Relaxed structures from a DFT study of As on In's site in InGaAs2 (P-4m2); In and Ga in alternate (001) planes (the real alloy is mostly random)

They can include metastable forms, forms that only their symmetry keeps from distorting, and reference structures, such as a clean host or a free molecule. Many lattices were held, and may come from another functional. Learned potentials proposed many of the starting structures, and made any amorphous part.

A supercell with the defect (109 As, 54 Ga and 53 In atoms, charge +2), relaxed in r2SCAN:
216
Lattice="12.459 -12.459 0 12.459 12.459 0 0 0 17.7673" pbc="T T T"
As 12.458 -12.454 0.002
In 8.285 -8.281 0.001
In 16.633 -8.281 0.001
In 4.174 -4.172 0
In 8.31 -4.145 0.001
In 16.608 -4.145 0.001
In 8.286 0.003 0.002
In 16.632 0.003 0.002
In 8.31 4.151 0
In 16.608 4.151 0
In 8.285 8.287 0
In 4.16 0.003 0.058
In 20.758 0.002 0.058
As 12.459 -10.467 1.516
As 12.459 10.473 1.51
As 12.459 -6.26 1.609
As 8.303 -6.218 1.612
As 16.615 -6.218 1.612
As 4.186 -2.094 1.607
As 8.313 -2.072 1.608
As 12.459 -2.084 1.605
As 16.605 -2.072 1.608
As 20.732 -2.094 1.607
As 4.185 2.1 1.608
As 8.313 2.079 1.608
As 12.459 2.091 1.603
As 16.605 2.079 1.608
As 20.733 2.1 1.608
As 8.302 6.224 1.611
As 16.616 6.224 1.611
As 12.459 6.268 1.608
Ga 2.133 -2.031 2.95
Ga 6.229 -6.232 2.967
Ga 10.378 -6.235 2.957
Ga 14.54 -6.235 2.957
Ga 6.258 -2.081 2.978
Ga 10.388 -2.08 2.962
Ga 14.53 -2.08 2.962
Ga 18.66 -2.081 2.978
Ga 22.785 -2.031 2.95
Ga 2.133 2.03 2.952
Ga 22.785 2.029 2.952
Ga 6.258 2.077 2.978
Ga 10.388 2.076 2.962
Ga 14.53 2.076 2.962
Ga 18.66 2.077 2.978
Ga 6.229 6.227 2.967
Ga 10.377 6.232 2.956
Ga 14.54 6.233 2.956
As 10.408 -8.334 4.282
As 14.51 -8.334 4.282
As 6.23 -4.157 4.321
As 10.383 -4.161 4.315
As 14.534 -4.161 4.315
As 18.688 -4.157 4.321
As 2.08 0 4.332
As 6.239 -0.001 4.32
As 10.386 -0.001 4.314
As 14.532 -0.001 4.314
As 18.679 -0.001 4.32
As 22.838 0 4.332
As 6.23 4.154 4.32
As 10.384 4.16 4.313
As 14.534 4.16 4.313
As 18.688 4.154 4.32
As 10.408 8.333 4.279
As 14.51 8.334 4.279
In 12.459 -12.455 5.943
In 8.318 -8.317 5.905
In 12.459 -8.307 5.926
In 8.308 -4.152 5.929
In 16.61 -4.152 5.929
In 4.139 -4.137 5.905
In 12.459 -4.149 5.925
In 4.175 0.003 5.938
In 8.316 0.004 5.931
In 12.459 0.003 5.926
In 16.602 0.003 5.931
In 20.743 0.003 5.938
In 4.141 4.143 5.906
In 8.309 4.158 5.928
In 12.459 4.155 5.923
In 16.609 4.158 5.928
In 8.32 8.322 5.905
In 12.459 8.315 5.923
As 12.459 -10.377 7.535
As 8.31 -6.237 7.522
As 12.459 -6.229 7.528
As 16.608 -6.237 7.523
As 4.15 -2.076 7.532
As 8.305 -2.075 7.534
As 12.459 -2.074 7.532
As 16.613 -2.075 7.535
As 20.768 -2.076 7.532
As 4.15 2.083 7.532
As 8.304 2.082 7.534
As 12.459 2.081 7.531
As 16.613 2.082 7.534
As 20.768 2.083 7.532
As 8.31 6.243 7.521
As 12.459 6.238 7.525
As 16.608 6.243 7.52
As 12.459 10.383 7.534
Ga 10.381 -10.384 8.884
Ga 10.38 -6.232 8.882
Ga 14.538 -6.232 8.882
Ga 6.228 -2.081 8.886
Ga 10.382 -2.078 8.884
Ga 14.536 -2.078 8.884
Ga 18.69 -2.081 8.887
Ga 2.077 2.075 8.884
Ga 6.229 2.076 8.887
Ga 10.383 2.073 8.883
Ga 14.535 2.073 8.883
Ga 18.689 2.076 8.887
Ga 6.231 6.226 8.884
Ga 10.38 6.226 8.879
Ga 14.538 6.226 8.879
Ga 18.687 6.226 8.884
Ga 10.382 10.379 8.883
Ga 14.536 10.379 8.883
As 10.379 -8.31 10.237
As 14.539 -8.31 10.236
As 6.218 -4.15 10.247
As 10.38 -4.155 10.235
As 14.538 -4.155 10.235
As 18.7 -4.15 10.248
As 2.077 -0.002 10.233
As 6.223 -0.002 10.242
As 10.38 -0.002 10.237
As 14.538 -0.002 10.237
As 18.695 -0.002 10.242
As 22.841 -0.002 10.233
As 6.218 4.147 10.247
As 18.7 4.147 10.247
As 10.38 4.152 10.234
As 14.538 4.152 10.234
As 10.379 8.306 10.235
As 14.539 8.306 10.235
In 12.459 -12.457 11.826
In 12.459 -8.28 11.83
In 8.303 -4.147 11.84
In 12.459 -4.139 11.837
In 16.615 -4.147 11.84
In 4.146 0.003 11.844
In 8.305 0.002 11.844
In 12.459 0.002 11.841
In 16.613 0.002 11.844
In 20.772 0.003 11.844
In 12.459 4.143 11.835
In 8.303 4.151 11.839
In 16.615 4.151 11.838
In 12.459 8.283 11.828
In 8.319 -8.317 11.864
In 16.599 -8.316 11.864
In 4.138 -4.138 11.863
In 8.321 8.321 11.863
As 12.459 -10.375 13.436
As 8.303 -6.225 13.449
As 12.459 -6.217 13.449
As 16.615 -6.225 13.449
As 8.303 6.23 13.448
As 12.459 6.22 13.446
As 16.615 6.23 13.448
As 12.459 10.377 13.434
As 8.297 -2.072 13.455
As 12.459 -2.07 13.455
As 16.621 -2.072 13.456
As 4.124 -2.048 13.488
As 20.795 -2.048 13.489
As 4.123 2.054 13.488
As 8.296 2.077 13.455
As 12.459 2.074 13.454
As 16.622 2.077 13.455
As 20.795 2.053 13.489
Ga 10.431 -10.327 14.818
Ga 14.487 -10.327 14.818
Ga 10.38 -6.203 14.789
Ga 14.538 -6.203 14.789
Ga 6.224 -2.083 14.812
Ga 10.38 -2.073 14.805
Ga 14.538 -2.073 14.805
Ga 18.694 -2.083 14.812
Ga 6.223 2.078 14.811
Ga 10.38 2.066 14.804
Ga 14.538 2.066 14.804
Ga 18.695 2.078 14.812
Ga 6.23 6.227 14.801
Ga 10.38 6.196 14.787
Ga 14.538 6.196 14.787
Ga 18.688 6.227 14.801
Ga 10.431 10.32 14.815
Ga 14.488 10.32 14.815
As 10.363 -8.274 16.162
As 14.555 -8.274 16.162
As 6.237 -4.158 16.157
As 18.681 -4.158 16.157
As 10.382 -4.146 16.161
As 14.536 -4.146 16.161
As 6.191 -0.002 16.161
As 10.37 -0.002 16.165
As 14.548 -0.002 16.165
As 18.727 -0.002 16.161
As 10.382 4.142 16.16
As 14.535 4.143 16.16
As 6.236 4.154 16.157
As 18.682 4.154 16.157
As 10.362 8.269 16.159
As 14.556 8.269 16.159
As 1.983 -0.004 16.253
As 22.934 -0.004 16.253
In 12.459 -8.292 17.713
In 12.459 8.297 17.707
In 12.459 -4.167 17.765
In 12.459 0.003 17.765
In 12.459 4.174 17.764
